Relaxed crystal structures

Mg2TiO4 (Fd-3m), relaxed in r2SCAN+U:
{"group": "Fd-3m", "origin": 2, "cell": {"a": 8.385}, "sites": [["Ti", "8a", 0.125, 0.125, 0.125], ["Mg", "16d", 0.5, 0.5, 0.5], ["O", "32e", 0.2519, 0.2519, 0.2519]]}

Ca2TiO4 (Fd-3m), relaxed in r2SCAN+U:
{"group": "Fd-3m", "origin": 2, "cell": {"a": 9.096}, "sites": [["Ti", "8a", 0.125, 0.125, 0.125], ["Ca", "16d", 0.5, 0.5, 0.5], ["O", "32e", 0.2428, 0.2428, 0.2428]]}

ZrTiO4 (I41/amd), relaxed in r2SCAN+U:
{"group": "I4_1/amd", "origin": 2, "cell": {"a": 6.793, "c": 6.415}, "sites": [["Zr", "4a", 0, 0.75, 0.125], ["Ti", "4b", 0, 0.25, 0.375], ["O", "16h", 0, 0.0563, 0.183]]}

CeTiO4 (I41/amd), relaxed in r2SCAN+U:
{"group": "I4_1/amd", "origin": 2, "cell": {"a": 7.14, "c": 6.626}, "sites": [["Ce", "4a", 0, 0.75, 0.125], ["Ti", "4b", 0, 0.25, 0.375], ["O", "16h", 0, 0.0624, 0.1905]]}

ThTiO4 (I41/amd), relaxed in r2SCAN+U:
{"group": "I4_1/amd", "origin": 2, "cell": {"a": 7.319, "c": 6.69}, "sites": [["Th", "4a", 0, 0.75, 0.125], ["Ti", "4b", 0, 0.25, 0.375], ["O", "16h", 0, 0.0669, 0.1914]]}

Rb2TiO3 (Cmce), relaxed in r2SCAN+U:
{"group": "Cmce", "cell": {"a": 6.011, "b": 11.961, "c": 13.336}, "sites": [["Rb", "8f", 0, 0.9425, 0.1367], ["Rb", "8f", 0, 0.6304, 0.0739], ["Ti", "8f", 0, 0.7543, 0.3303], ["O", "8e", 0.25, 0.7222, 0.25], ["O", "8f", 0, 0.6682, 0.4382], ["O", "8f", 0, 0.8982, 0.3619]]}

Cs2TiO3 (Cmce), relaxed in r2SCAN+U:
{"group": "Cmce", "cell": {"a": 6.15, "b": 12.641, "c": 14.026}, "sites": [["Cs", "8f", 0, 0.9452, 0.1374], ["Cs", "8f", 0, 0.6337, 0.0706], ["Ti", "8f", 0, 0.7568, 0.3247], ["O", "8e", 0.25, 0.7286, 0.25], ["O", "8f", 0, 0.6756, 0.4274], ["O", "8f", 0, 0.8922, 0.3574]]}

Bi4Ti3O12 (I-43d), relaxed in r2SCAN+U:
{"group": "I-43d", "cell": {"a": 10.802}, "sites": [["Bi", "16c", 0.0902, 0.0902, 0.0902], ["Ti", "12a", 0.375, 0, 0.25], ["O", "48e", 0.0693, 0.1265, 0.2842]]}

Bi4Ti3O12 (Pc), relaxed in r2SCAN+U:
{"group": "Pc", "cell": {"a": 16.812, "b": 5.413, "c": 5.465, "beta": 99.32}, "sites": [["Bi", "2a", 0, 0.2265, 0], ["Bi", "2a", 0.1539, 0.2718, 0.5811], ["Bi", "2a", 0.4459, 0.2468, 0.7457], ["Bi", "2a", 0.7112, 0.2497, 0.8824], ["Ti", "2a", 0.3227, 0.2509, 0.2344], ["Ti", "2a", 0.5812, 0.2521, 0.3606], ["Ti", "2a", 0.8341, 0.2519, 0.4926], ["O", "2a", 0.0782, 0.489, 0.8181], ["O", "2a", 0.0781, 0.0106, 0.3181], ["O", "2a", 0.2183, 0.3051, 0.1885], ["O", "2a", 0.3347, 0.0364, 0.5403], ["O", "2a", 0.3587, 0.4832, 0.0012], ["O", "2a", 0.4652, 0.1853, 0.3488], ["O", "2a", 0.5656, 0.4639, 0.6675], ["O", "2a", 0.6003, 0.0257, 0.1258], ["O", "2a", 0.6982, 0.323, 0.4679], ["O", "2a", 0.7994, 0.0282, 0.2177], ["O", "2a", 0.8271, 0.4508, 0.804], ["O", "2a", 0.9393, 0.1902, 0.5542]]}

Bi4Ti3O12 (R-3), relaxed in r2SCAN+U:
{"group": "R-3", "cell": {"a": 5.543, "c": 25.913}, "sites": [["Bi", "6c", 0, 0, 0.1415], ["Bi", "6c", 0, 0, 0.2772], ["Ti", "3a", 0, 0, 0], ["Ti", "6c", 0, 0, 0.418], ["O", "18f", 0.0009, 0.4334, 0.7093], ["O", "18f", 0.0148, 0.4335, 0.8771]]}
